Relaxed structures from a DFT study of C at the coincidence interface of Ir(111) with O-terminated α-quartz SiO2(0001)

They can include metastable forms and reference structures, such as a clean host or a free molecule. Learned potentials proposed many of the starting structures, and made any amorphous part.

A periodic cell (CIr77O48Si20), relaxed in r2SCAN with the first 25 atoms held:
146
Lattice="9.5154 2.3545 0 -6.7967 7.0634 0 0.8996 0.0481 23.8872" pbc="T T T"
Ir -0.681 1.996 0.01
Ir 1.991 2.03 0.013
Ir 4.711 2.02 0.024
Ir 7.373 2.006 0.012
Ir -2.09 4.313 0.049
Ir -0.788 6.667 0.036
Ir 4.712 6.738 0.035
Ir 0.621 4.396 0.058
Si 3.661 5.939 20.969
Si 1.976 1.242 21.064
Si 6.921 3.018 21.11
Si -1.114 5.531 21.125
O 3.867 4.544 21.793
O -5.101 6.904 21.824
O 6.925 4.425 21.892
O 2.847 6.952 21.947
O -1.066 4.178 21.991
O 1.692 2.418 22.22
O -1.355 6.789 22.16
O 6.952 1.861 22.285
Ir 4.201 4.455 23.779
Ir -5.232 6.776 23.821
Ir 6.935 4.45 23.862
Ir -2.529 6.747 23.866
Ir 2.864 6.812 23.873
Ir 3.334 1.253 2.138
Ir 4.687 3.61 2.123
Ir 7.423 3.606 2.118
Ir -4.817 5.964 2.139
Ir 0.625 5.968 2.126
Ir 1.987 8.318 2.116
Ir 0.629 1.23 2.197
Ir -0.736 3.583 2.202
Ir 2.003 3.607 2.183
Ir -2.112 5.929 2.211
Ir 6.039 5.938 2.174
Ir 3.327 5.96 2.158
Ir -0.741 8.301 2.224
Ir -2.11 2.8 4.358
Ir 0.622 2.802 4.404
Ir 3.333 2.798 4.372
Ir 6.05 2.797 4.389
Ir 8.771 2.807 4.368
Ir 4.678 5.144 4.397
Ir -3.455 5.16 4.398
Ir -0.743 5.152 4.379
Ir 1.977 5.158 4.381
Ir -4.823 7.502 4.377
Ir -2.097 7.514 4.41
Ir 0.618 7.51 4.377
Ir 3.331 7.507 4.416
Ir -0.749 2.02 6.624
Ir 1.968 2.021 6.62
Ir 4.689 2.023 6.612
Ir 7.407 2.022 6.616
Ir -2.108 4.371 6.613
Ir 0.612 4.374 6.609
Ir 3.332 4.374 6.625
Ir 6.05 4.377 6.59
Ir -6.191 6.721 6.599
Ir -3.471 6.734 6.611
Ir -0.736 6.738 6.611
Ir 1.969 6.723 6.606
Ir 4.689 6.731 6.61
Ir 0.601 1.272 8.794
Ir -0.736 3.577 8.839
Ir 4.667 3.574 8.819
Ir 7.433 3.602 8.813
Ir 0.621 5.909 8.845
Ir -4.835 5.965 8.779
Ir 6.05 5.962 8.776
Ir 3.313 1.237 8.873
Ir 1.946 3.571 8.878
Ir -2.105 5.94 8.852
Ir 3.32 5.911 8.867
Ir -0.754 8.255 8.859
Ir 1.958 8.264 8.858
Ir 1.88 0.514 10.931
Ir 6.075 2.799 10.936
Ir 8.737 2.797 10.938
Ir -3.531 5.245 10.941
Ir 3.353 2.787 10.996
Ir -0.721 5.076 11.029
Ir 1.991 5.143 11.008
Ir 4.714 5.132 10.974
Ir -2.1 7.501 11.048
Ir 0.611 7.492 11.039
Ir 3.364 7.499 10.974
Ir -2.184 2.797 11.08
C -0.785 3.578 12.209
O 0.4 0.664 12.592
O 4.831 7.615 12.726
O 5.979 5.241 12.778
O 3.273 2.756 12.948
O 1.935 5.124 12.947
O 0.748 7.523 13.01
O -2.113 7.587 13.012
O -0.358 3.1 13.298
Si 5.538 6.528 13.738
Si 4.314 1.877 13.83
Si 1.084 6.179 13.848
Si -0.116 1.506 13.864
O 5.606 2.773 14.245
O -0.231 5.46 14.439
O -2.774 4.923 14.509
O 8.131 3.213 14.57
O 4.521 5.906 14.802
O 1.071 1.774 14.86
O 1.999 6.572 15.123
O 3.641 1.438 15.236
Si 6.746 2.896 15.38
Si -1.454 5.168 15.426
Si 3.291 5.933 15.834
Si 2.19 1.239 15.876
O -4.87 6.751 16.209
O -1.263 3.792 16.266
O -0.035 8.599 16.252
O 6.546 4.138 16.408
O 3.016 4.432 16.366
O -1.511 6.382 16.498
O 3.626 6.876 17.091
O 2.009 2.127 17.201
Si 7.406 5.208 17.282
Si -0.67 7.525 17.295
Si 4.025 8.368 17.512
Si 2.476 3.606 17.651
O 2.759 9.2 18.049
O 0.587 6.907 18.121
O 6.384 6.061 18.189
O 5.058 1.146 18.299
O -1.056 2.129 18.25
O 1.228 4.385 18.318
O 3.669 3.378 18.707
O -4.385 5.96 18.679
Si 9.187 3.321 19.079
Si 1.217 5.797 19.121
Si -3.527 4.768 19.348
Si 4.436 2.145 19.409
O 2.748 5.995 19.615
O 0.966 1.544 19.843
O -2.208 5.457 19.956
O 8.206 2.727 20.2
O 5.632 2.826 20.21
O 0.322 5.758 20.449
O 3.469 1.369 20.451
O 5.141 6.434 20.528

A periodic cell (CIr77O48Si20), relaxed in r2SCAN with the first 25 atoms held:
146
Lattice="9.5154 2.3545 0 -6.7967 7.0634 0 0.8996 0.0481 23.8872" pbc="T T T"
Ir -0.681 1.996 0.01
Ir 1.991 2.03 0.013
Ir 4.711 2.02 0.024
Ir 7.373 2.006 0.012
Ir -2.09 4.313 0.049
Ir -0.788 6.667 0.036
Ir 4.712 6.738 0.035
Ir 0.621 4.396 0.058
Si 3.661 5.939 20.969
Si 1.976 1.242 21.064
Si 6.921 3.018 21.11
Si -1.114 5.531 21.125
O 3.867 4.544 21.793
O -5.101 6.904 21.824
O 6.925 4.425 21.892
O 2.847 6.952 21.947
O -1.066 4.178 21.991
O 1.692 2.418 22.22
O -1.355 6.789 22.16
O 6.952 1.861 22.285
Ir 4.201 4.455 23.779
Ir -5.232 6.776 23.821
Ir 6.935 4.45 23.862
Ir -2.529 6.747 23.866
Ir 2.864 6.812 23.873
Ir 3.327 1.259 2.135
Ir 4.675 3.617 2.115
Ir 7.414 3.613 2.119
Ir -4.827 5.974 2.135
Ir 0.615 5.975 2.126
Ir 1.981 8.322 2.116
Ir 0.616 1.241 2.192
Ir -0.747 3.599 2.206
Ir 1.993 3.611 2.182
Ir -2.119 5.936 2.205
Ir 6.03 5.943 2.172
Ir 3.317 5.963 2.153
Ir -0.751 8.311 2.227
Ir 1.948 0.458 4.373
Ir -2.129 2.815 4.367
Ir 0.602 2.812 4.399
Ir 3.314 2.808 4.368
Ir 6.029 2.813 4.388
Ir 8.753 2.816 4.358
Ir -3.488 5.185 4.378
Ir -0.767 5.174 4.383
Ir 1.954 5.163 4.39
Ir 4.665 5.161 4.384
Ir -2.123 7.531 4.405
Ir 0.598 7.53 4.387
Ir 3.317 7.511 4.4
Ir -0.785 2.038 6.62
Ir 1.944 2.036 6.62
Ir 4.658 2.048 6.621
Ir 7.371 2.044 6.611
Ir -2.143 4.38 6.61
Ir 0.582 4.392 6.606
Ir 3.311 4.388 6.611
Ir 6.015 4.396 6.59
Ir -3.492 6.744 6.622
Ir -0.78 6.741 6.586
Ir 1.917 6.749 6.591
Ir -6.22 6.75 6.588
Ir 4.66 6.751 6.599
Ir 0.554 1.28 8.794
Ir -0.816 3.602 8.824
Ir 4.645 3.602 8.821
Ir 7.35 3.629 8.835
Ir -4.875 5.965 8.786
Ir -2.155 5.961 8.842
Ir 0.557 5.973 8.827
Ir 3.238 5.958 8.792
Ir 6.023 5.965 8.814
Ir 1.891 8.307 8.795
Ir 3.283 1.252 8.896
Ir 1.92 3.599 8.877
Ir -0.807 8.314 8.87
Ir 8.729 2.767 10.911
Ir -3.528 5.218 10.948
Ir -0.824 5.174 10.926
Ir 3.287 7.482 10.901
Ir 1.852 0.49 10.974
Ir 0.439 2.825 10.966
Ir 3.284 2.82 11.04
Ir 1.925 5.175 10.995
Ir 4.66 5.219 10.954
Ir 0.556 7.547 11.044
Ir -2.135 7.554 11.049
Ir 6.086 2.976 11.06
C 5.928 4.55 12.238
O 0.424 0.122 12.622
O -0.353 2.627 12.776
O 1.88 5.117 12.937
O -3.965 5.246 12.865
O 3.344 2.796 12.999
O 0.651 7.468 13.023
O -2.131 7.589 13.002
O 6.397 5.078 13.298
Si -0.07 1.309 13.685
Si 0.959 6.1 13.832
Si 4.335 1.857 13.878
Si 5.698 6.506 14.008
O 5.641 2.693 14.348
O -0.392 5.307 14.287
O 8.223 3.071 14.549
O 4.34 5.958 14.635
O 1.133 1.684 14.656
O -2.847 4.753 15.114
O 1.798 6.431 15.182
O 3.645 1.38 15.263
Si 6.85 2.9 15.393
Si -1.334 5.101 15.578
Si 2.142 1.209 15.798
Si 3.198 5.894 15.78
O -4.948 6.735 16.169
O 6.67 4.25 16.286
O 3.036 4.382 16.319
O 6.869 1.642 16.404
O -0.975 3.792 16.462
O -1.285 6.413 16.501
O 3.603 6.835 17.016
O 1.896 2.13 17.097
Si -2.001 2.847 17.3
Si -0.555 7.568 17.364
Si 4.02 8.314 17.474
Si 2.452 3.561 17.594
O 2.771 9.097 18.107
O 6.462 6.028 18.201
O 0.684 6.95 18.197
O -1.079 2.004 18.289
O 1.251 4.383 18.297
O -1.691 8.153 18.357
O 3.647 3.284 18.636
O -4.346 5.901 18.597
Si 9.202 3.232 19.111
Si 1.246 5.769 19.137
Si -3.503 4.741 19.331
Si 4.447 2.123 19.411
O 2.777 5.954 19.614
O 0.982 1.51 19.828
O -2.212 5.465 19.962
O 5.636 2.858 20.191
O 8.232 2.673 20.258
O 3.48 1.375 20.476
O 0.333 5.715 20.455
O 5.142 6.436 20.515

A periodic cell (CIr78O48Si20), relaxed in r2SCAN with the first 25 atoms held:
147
Lattice="9.5154 2.3545 0 -6.7967 7.0634 0 0.8996 0.0481 23.8872" pbc="T T T"
Ir -0.681 1.996 0.01
Ir 1.991 2.03 0.013
Ir 4.711 2.02 0.024
Ir 7.373 2.006 0.012
Ir -2.09 4.313 0.049
Ir -0.788 6.667 0.036
Ir 4.712 6.738 0.035
Ir 0.621 4.396 0.058
Si 3.661 5.939 20.969
Si 1.976 1.242 21.064
Si 6.921 3.018 21.11
Si -1.114 5.531 21.125
O 3.867 4.544 21.793
O -5.101 6.904 21.824
O 6.925 4.425 21.892
O 2.847 6.952 21.947
O -1.066 4.178 21.991
O 1.692 2.418 22.22
O -1.355 6.789 22.16
O 6.952 1.861 22.285
Ir 4.201 4.455 23.779
Ir -5.232 6.776 23.821
Ir 6.935 4.45 23.862
Ir -2.529 6.747 23.866
Ir 2.864 6.812 23.873
Ir 3.334 1.251 2.135
Ir 4.684 3.604 2.118
Ir 7.421 3.601 2.11
Ir -4.819 5.966 2.137
Ir 0.623 5.965 2.127
Ir 1.99 8.316 2.117
Ir 0.628 1.232 2.189
Ir -0.74 3.583 2.193
Ir 1.997 3.602 2.184
Ir -2.11 5.928 2.211
Ir 6.041 5.933 2.172
Ir 3.325 5.952 2.15
Ir -0.741 8.299 2.227
Ir -2.112 2.796 4.362
Ir 0.616 2.799 4.401
Ir 3.333 2.793 4.367
Ir 6.051 2.799 4.381
Ir 8.769 2.799 4.364
Ir -0.748 5.148 4.376
Ir 4.683 5.145 4.38
Ir -3.468 5.157 4.382
Ir 1.976 5.152 4.384
Ir -4.838 7.495 4.374
Ir -2.102 7.509 4.403
Ir 0.62 7.508 4.377
Ir 3.332 7.493 4.396
Ir -0.749 2.013 6.593
Ir 1.967 2.018 6.609
Ir 4.672 2.017 6.601
Ir 7.402 2.016 6.615
Ir -2.111 4.346 6.614
Ir 0.61 4.37 6.607
Ir 3.327 4.372 6.608
Ir 6.035 4.362 6.587
Ir -6.195 6.715 6.597
Ir -3.465 6.713 6.608
Ir -0.737 6.726 6.595
Ir 1.966 6.708 6.611
Ir 4.685 6.713 6.606
Ir 0.588 1.232 8.785
Ir 3.31 1.24 8.798
Ir -0.778 3.559 8.817
Ir 4.676 3.564 8.817
Ir 7.421 3.562 8.816
Ir -4.845 5.926 8.751
Ir -2.098 5.9 8.776
Ir 0.611 5.935 8.848
Ir 6.07 5.906 8.825
Ir -0.738 8.274 8.791
Ir 1.957 8.254 8.839
Ir 1.944 3.576 8.876
Ir 3.32 5.895 8.876
Ir 1.948 0.477 10.928
Ir 8.805 2.756 10.935
Ir -0.801 5.157 10.949
Ir -2.195 7.444 10.938
Ir 0.542 2.816 10.989
Ir 3.307 2.785 11.004
Ir 6.036 2.764 10.976
Ir 1.979 5.126 11.031
Ir 4.754 5.109 10.983
Ir -3.499 5.234 10.952
Ir 3.355 7.491 10.962
Ir 0.615 7.47 11.211
Ir -2.128 2.838 11.27
C -0.989 8.304 12.232
O 4.856 7.666 12.701
O 9.641 2.592 12.756
O -0.62 2.75 12.805
O 5.915 5.279 12.827
O 3.39 2.764 12.978
O 1.967 4.979 12.985
O 1.152 7.44 13.136
O -1.287 8.212 13.487
Si -0.313 1.428 13.765
Si 5.484 6.589 13.764
Si 1.118 6.017 13.888
Si 4.357 2.238 14.107
O -0.351 5.388 14.199
O -2.841 4.951 14.575
O 0.945 1.79 14.691
O 7.941 3.339 14.654
O 5.319 3.298 14.816
O 4.381 6.082 14.799
O 3.537 1.387 15.186
O 1.798 6.247 15.332
Si -1.44 5.16 15.367
Si 6.692 3.072 15.639
Si 2.035 1.293 15.76
Si 3.257 5.948 15.933
O -1.209 3.813 16.249
O -4.985 6.82 16.181
O 6.712 1.6 16.292
O -1.403 6.392 16.416
O 3.252 4.444 16.509
O 6.672 4.165 16.807
O 1.889 2.236 17.054
O 3.493 7.002 17.123
Si -0.67 7.539 17.301
Si -2.017 3.04 17.425
Si 3.917 8.497 17.516
Si 2.477 3.608 17.657
O 9.466 2.349 17.985
O -3.104 3.987 18.134
O 1.232 4.456 18.236
O 0.583 6.978 18.168
O -1.799 8.15 18.294
O -0.993 2.447 18.509
O -4.52 6.081 18.721
O 3.555 3.261 18.791
Si 9.181 3.469 19.117
Si 1.217 5.821 19.108
Si 4.425 2.078 19.442
Si -3.587 4.919 19.361
O 2.743 5.987 19.62
O 1.03 1.579 19.82
O -2.272 5.569 20.013
O 5.657 2.786 20.175
O 8.236 2.792 20.221
O 0.31 5.716 20.423
O 3.503 1.315 20.529
O 5.124 6.459 20.493

A periodic cell (CIr77O48Si20), relaxed in r2SCAN with the first 25 atoms held:
146
Lattice="9.5154 2.3545 0 -6.7967 7.0634 0 0.8996 0.0481 23.8872" pbc="T T T"
Ir -0.681 1.996 0.01
Ir 1.991 2.03 0.013
Ir 4.711 2.02 0.024
Ir 7.373 2.006 0.012
Ir -2.09 4.313 0.049
Ir -0.788 6.667 0.036
Ir 4.712 6.738 0.035
Ir 0.621 4.396 0.058
Si 3.661 5.939 20.969
Si 1.976 1.242 21.064
Si 6.921 3.018 21.11
Si -1.114 5.531 21.125
O 3.867 4.544 21.793
O -5.101 6.904 21.824
O 6.925 4.425 21.892
O 2.847 6.952 21.947
O -1.066 4.178 21.991
O 1.692 2.418 22.22
O -1.355 6.789 22.16
O 6.952 1.861 22.285
Ir 4.201 4.455 23.779
Ir -5.232 6.776 23.821
Ir 6.935 4.45 23.862
Ir -2.529 6.747 23.866
Ir 2.864 6.812 23.873
Ir 3.348 1.251 2.138
Ir 4.701 3.611 2.125
Ir 7.438 3.61 2.118
Ir -4.801 5.963 2.14
Ir 0.637 5.965 2.126
Ir 2.004 8.315 2.119
Ir 0.643 1.23 2.195
Ir -0.726 3.585 2.204
Ir 2.017 3.605 2.182
Ir -2.093 5.925 2.217
Ir 6.055 5.937 2.177
Ir 3.34 5.956 2.153
Ir -0.724 8.304 2.23
Ir -2.082 2.793 4.383
Ir 0.653 2.8 4.397
Ir 3.366 2.8 4.378
Ir 6.087 2.8 4.389
Ir 8.806 2.804 4.371
Ir -0.703 5.144 4.394
Ir 4.716 5.15 4.391
Ir -3.426 5.172 4.411
Ir 2.011 5.158 4.381
Ir -4.797 7.503 4.373
Ir -2.063 7.512 4.403
Ir 0.651 7.51 4.379
Ir 3.362 7.506 4.405
Ir -0.696 2.014 6.634
Ir 2.023 2.022 6.617
Ir 4.726 2.011 6.62
Ir 7.451 2.024 6.612
Ir -2.068 4.356 6.621
Ir 0.657 4.369 6.623
Ir 3.378 4.361 6.619
Ir 6.085 4.369 6.605
Ir -6.139 6.722 6.613
Ir -3.415 6.717 6.621
Ir -0.693 6.734 6.604
Ir 2.012 6.712 6.612
Ir 4.729 6.701 6.59
Ir 0.688 1.241 8.805
Ir 3.384 1.253 8.823
Ir -0.705 3.567 8.839
Ir 7.489 3.577 8.818
Ir -4.779 5.929 8.759
Ir -2.054 5.943 8.843
Ir 0.684 5.924 8.835
Ir 6.137 5.93 8.841
Ir 2.038 8.247 8.848
Ir -0.695 8.275 8.847
Ir 2.025 3.566 8.909
Ir 4.728 3.554 8.851
Ir 3.401 5.87 8.877
Ir 8.851 2.74 10.943
Ir 6.172 2.774 10.923
Ir 2.109 0.56 10.983
Ir 4.803 5.1 10.959
Ir -0.706 5.172 10.953
Ir 2.073 5.168 11.007
Ir -3.437 5.267 10.96
Ir -2 7.516 10.988
Ir 0.684 7.509 11.047
Ir 3.457 7.502 10.961
Ir -2.064 2.841 11.149
Ir 0.671 2.882 11.148
C 2.265 2.173 12.035
O 4.82 7.634 12.697
O 9.379 2.494 12.829
O -0.712 2.733 12.826
O 5.892 5.236 12.77
O 3.041 2.637 12.922
O 2.03 5.154 12.961
O 0.679 7.441 13.022
O -2.05 7.679 12.969
Si 5.465 6.525 13.726
Si -0.467 1.395 13.777
Si 1.043 6.095 13.843
Si 4.198 1.792 13.876
O -0.275 5.256 14.303
O 5.265 2.862 14.42
O -2.846 4.904 14.506
O 0.814 1.736 14.689
O 7.807 3.348 14.696
O 4.407 5.94 14.769
O 3.366 1.255 15.125
O 1.85 6.475 15.197
Si -1.475 5.053 15.364
Si 6.484 2.941 15.501
Si 1.886 1.185 15.75
Si 3.208 5.883 15.836
O -5.169 6.71 16.133
O -1.353 3.677 16.216
O 6.598 1.524 16.263
O 2.991 4.356 16.322
O -1.458 6.282 16.427
O 6.314 4.122 16.597
O 1.817 2.11 17.063
O 3.568 6.792 17.113
Si 7.347 5.159 17.316
Si -0.696 7.433 17.29
Si 3.937 8.304 17.5
Si 2.419 3.514 17.587
O 0.598 6.854 18.083
O 2.698 9.092 18.145
O -1.071 2.052 18.215
O 1.228 4.337 18.305
O 6.434 6.075 18.261
O -1.757 8.05 18.347
O 3.627 3.207 18.603
O -4.375 5.954 18.574
Si 9.189 3.291 19.094
Si 1.222 5.751 19.101
Si 4.446 2.067 19.398
Si -3.535 4.811 19.35
O 2.746 5.942 19.617
O 0.996 1.527 19.808
O -2.243 5.516 19.988
O 5.658 2.803 20.151
O 8.242 2.749 20.263
O 0.311 5.731 20.42
O 3.486 1.362 20.494
O 5.116 6.488 20.524

A periodic cell (CIr78O48Si20), relaxed in r2SCAN with the first 25 atoms held:
147
Lattice="9.5154 2.3545 0 -6.7967 7.0634 0 0.8996 0.0481 23.8872" pbc="T T T"
Ir -0.681 1.996 0.01
Ir 1.991 2.03 0.013
Ir 4.711 2.02 0.024
Ir 7.373 2.006 0.012
Ir -2.09 4.313 0.049
Ir -0.788 6.667 0.036
Ir 4.712 6.738 0.035
Ir 0.621 4.396 0.058
Si 3.661 5.939 20.969
Si 1.976 1.242 21.064
Si 6.921 3.018 21.11
Si -1.114 5.531 21.125
O 3.867 4.544 21.793
O -5.101 6.904 21.824
O 6.925 4.425 21.892
O 2.847 6.952 21.947
O -1.066 4.178 21.991
O 1.692 2.418 22.22
O -1.355 6.789 22.16
O 6.952 1.861 22.285
Ir 4.201 4.455 23.779
Ir -5.232 6.776 23.821
Ir 6.935 4.45 23.862
Ir -2.529 6.747 23.866
Ir 2.864 6.812 23.873
Ir 3.344 1.253 2.138
Ir 4.698 3.609 2.123
Ir 7.439 3.611 2.113
Ir -4.803 5.965 2.138
Ir 0.633 5.968 2.123
Ir 2.002 8.317 2.119
Ir 0.64 1.232 2.195
Ir -0.722 3.588 2.196
Ir 2.013 3.607 2.183
Ir -2.1 5.93 2.207
Ir 6.054 5.934 2.169
Ir 3.338 5.957 2.155
Ir -0.726 8.305 2.227
Ir -2.079 2.801 4.366
Ir 0.647 2.803 4.4
Ir 3.361 2.803 4.367
Ir 6.084 2.803 4.383
Ir 8.801 2.805 4.369
Ir -3.431 5.167 4.392
Ir -0.716 5.153 4.378
Ir 2.002 5.163 4.381
Ir 4.712 5.156 4.388
Ir -4.802 7.503 4.372
Ir -2.066 7.513 4.401
Ir 0.648 7.513 4.38
Ir 3.36 7.509 4.404
Ir -0.697 2.022 6.629
Ir 2.011 2.022 6.612
Ir 4.729 2.013 6.606
Ir 7.453 2.029 6.614
Ir -2.064 4.371 6.611
Ir 0.656 4.374 6.622
Ir 3.374 4.373 6.613
Ir 6.106 4.388 6.566
Ir -6.146 6.725 6.609
Ir -3.418 6.726 6.619
Ir -0.694 6.737 6.603
Ir 2.009 6.721 6.613
Ir 4.731 6.718 6.59
Ir 4.792 3.608 8.723
Ir 0.655 1.231 8.815
Ir 3.387 1.232 8.781
Ir 1.991 3.585 8.848
Ir 7.485 3.583 8.822
Ir -4.78 5.933 8.754
Ir 0.666 5.931 8.837
Ir 6.142 5.94 8.834
Ir -2.056 5.954 8.849
Ir -0.714 3.571 8.851
Ir 3.391 5.907 8.869
Ir -0.683 8.27 8.852
Ir 2.025 8.253 8.859
Ir 3.478 2.841 10.908
Ir 6.092 2.78 10.931
Ir 2.055 0.513 10.998
Ir 8.822 2.732 10.961
Ir 4.784 5.11 10.967
Ir -0.725 5.168 10.964
Ir 2.04 5.164 11.018
Ir -3.444 5.261 10.965
Ir 3.446 7.523 10.97
Ir -2.029 7.524 11.065
Ir 0.656 7.49 11.056
Ir 0.593 2.825 11.209
Ir -2.087 2.864 11.2
C 2.206 2.197 12.237
O 4.852 7.611 12.728
O 5.903 5.205 12.78
O 9.346 2.454 12.851
O -0.728 2.685 12.878
O 1.962 5.097 12.975
O 0.616 7.379 13.032
O -2.197 7.611 13.069
O 2.605 2.357 13.453
Si -0.594 1.31 13.821
Si 5.435 6.469 13.76
Si 0.964 6.027 13.855
Si 3.983 1.579 14.105
O -0.351 5.179 14.319
O 7.535 3.293 14.526
O -2.905 4.79 14.63
O 4.997 2.702 14.659
O 4.324 5.839 14.724
O 0.565 1.576 14.9
O 1.781 6.38 15.21
O 3.214 0.865 15.313
Si -1.503 4.964 15.435
Si 6.359 2.862 15.532
Si 3.129 5.714 15.796
Si 1.701 0.987 15.878
O 2.869 4.175 16.231
O -5.505 6.54 16.228
O -1.349 3.602 16.313
O -0.165 8.529 16.298
O -1.439 6.211 16.47
O 6.287 4.07 16.617
O 3.51 6.518 17.135
O 1.776 1.959 17.157
Si -0.675 7.37 17.317
Si 7.459 4.934 17.356
Si 2.381 3.396 17.576
Si 3.959 7.997 17.559
O 8.596 3.931 17.917
O 0.628 6.787 18.087
O -4.106 5.55 18.248
O 1.228 4.256 18.32
O -1.715 8.001 18.384
O 3.647 3.151 18.543
O 6.782 5.684 18.608
O 2.943 8.704 18.575
Si 9.277 3.084 19.109
Si 1.232 5.679 19.106
Si -3.395 4.604 19.345
Si 4.46 2.043 19.391
O 2.747 5.865 19.632
O 0.983 1.518 19.818
O -2.245 5.511 19.997
O 5.647 2.8 20.163
O 8.227 2.761 20.258
O 0.315 5.701 20.422
O 3.48 1.354 20.481
O 5.105 6.492 20.498

A periodic cell (CIr78O48Si20), relaxed in r2SCAN with the first 25 atoms held:
147
Lattice="9.5154 2.3545 0 -6.7967 7.0634 0 0.8996 0.0481 23.8872" pbc="T T T"
Ir -0.681 1.996 0.01
Ir 1.991 2.03 0.013
Ir 4.711 2.02 0.024
Ir 7.373 2.006 0.012
Ir -2.09 4.313 0.049
Ir -0.788 6.667 0.036
Ir 4.712 6.738 0.035
Ir 0.621 4.396 0.058
Si 3.661 5.939 20.969
Si 1.976 1.242 21.064
Si 6.921 3.018 21.11
Si -1.114 5.531 21.125
O 3.867 4.544 21.793
O -5.101 6.904 21.824
O 6.925 4.425 21.892
O 2.847 6.952 21.947
O -1.066 4.178 21.991
O 1.692 2.418 22.22
O -1.355 6.789 22.16
O 6.952 1.861 22.285
Ir 4.201 4.455 23.779
Ir -5.232 6.776 23.821
Ir 6.935 4.45 23.862
Ir -2.529 6.747 23.866
Ir 2.864 6.812 23.873
Ir 3.358 1.241 2.136
Ir 4.706 3.597 2.121
Ir 7.447 3.602 2.115
Ir 3.351 5.947 2.15
Ir -4.797 5.959 2.127
Ir 0.642 5.96 2.128
Ir 2.01 8.31 2.117
Ir 0.654 1.22 2.189
Ir -0.712 3.579 2.187
Ir 2.021 3.596 2.185
Ir -2.09 5.924 2.205
Ir 6.071 5.932 2.166
Ir -0.715 8.296 2.225
Ir -2.058 2.781 4.36
Ir 0.669 2.783 4.387
Ir 3.39 2.786 4.359
Ir 6.11 2.788 4.388
Ir 8.822 2.783 4.373
Ir -3.418 5.141 4.383
Ir -0.697 5.135 4.369
Ir 2.034 5.144 4.379
Ir 4.743 5.132 4.378
Ir -4.78 7.486 4.373
Ir -2.041 7.497 4.404
Ir 0.673 7.494 4.372
Ir 3.384 7.482 4.387
Ir -0.677 1.991 6.603
Ir 2.05 1.987 6.589
Ir 4.765 1.99 6.604
Ir 7.474 1.998 6.621
Ir -2.035 4.339 6.6
Ir 3.411 4.348 6.611
Ir 0.677 4.351 6.6
Ir 6.124 4.354 6.598
Ir -6.12 6.697 6.594
Ir -3.385 6.688 6.601
Ir -0.674 6.712 6.59
Ir 2.041 6.699 6.609
Ir 4.764 6.705 6.59
Ir 2.054 3.557 8.745
Ir -4.737 5.904 8.747
Ir 0.682 1.188 8.795
Ir 3.431 1.212 8.775
Ir -0.675 3.557 8.786
Ir 4.806 3.581 8.804
Ir 0.719 5.907 8.809
Ir 3.443 5.899 8.849
Ir -0.622 8.246 8.835
Ir 7.489 3.541 8.883
Ir -2.01 5.934 8.864
Ir 6.173 5.912 8.861
Ir 2.07 8.224 8.861
Ir 2.105 0.453 10.901
Ir 0.731 2.771 10.905
Ir 3.426 2.761 10.867
Ir 6.156 2.718 11.005
Ir 8.914 2.738 10.956
Ir -0.636 5.102 10.954
Ir 4.89 5.128 11.016
Ir -3.346 5.186 10.993
Ir 0.754 7.39 11.042
Ir -1.985 7.482 11.036
Ir 3.509 7.49 10.972
Ir -1.922 2.756 11.072
Ir 2.106 5.049 11.072
O -4.672 5.45 12.651
O 5.218 1.646 12.796
O 9.164 2.578 12.872
C 2.364 4.367 12.863
O -1.405 2.689 13.041
O 3.2 3.317 12.987
O 5.17 5.244 13.008
O 0.854 7.19 13.045
Si 5.114 6.651 13.804
Si -0.759 1.443 13.853
Si 4.245 2.313 13.901
O 1.791 4.698 13.941
Si 0.763 6.076 14.155
O -0.665 5.367 14.327
O 3.217 1.29 14.577
O 0.617 1.834 14.64
O -3.166 4.818 14.713
O 3.828 6.58 14.756
O 7.729 3.192 14.935
O 5.064 3.156 14.975
Si 1.879 1.349 15.51
Si -1.758 5.02 15.473
O 1.386 6.51 15.574
Si 6.438 2.947 15.83
Si 2.929 6.267 16.035
O -5.02 6.936 16.151
O -1.462 3.634 16.266
O -0.363 8.504 16.37
O 3.153 4.763 16.553
O -1.653 6.216 16.572
O 2.056 2.39 16.716
O 6.433 4.014 17.037
O 3.287 7.253 17.235
Si -0.822 7.349 17.397
Si 7.272 5.308 17.518
Si 3.89 8.702 17.53
Si 2.52 3.671 17.561
O 9.469 2.611 17.945
O 6.22 6.361 18.123
O 0.491 6.815 18.184
O 1.23 4.324 18.291
O -1.86 7.995 18.442
O 3.629 3.216 18.626
O -1.182 2.526 18.652
O -4.533 6.202 18.726
Si 1.205 5.711 19.136
Si -0.381 1.233 19.179
Si 4.425 2.083 19.442
Si -3.638 4.991 19.36
O 2.739 5.914 19.617
O 1.012 1.663 19.848
O -2.26 5.547 19.986
O 5.671 2.806 20.143
O 8.258 2.779 20.25
O 0.335 5.668 20.472
O 5.092 6.542 20.511
O 3.493 1.389 20.557
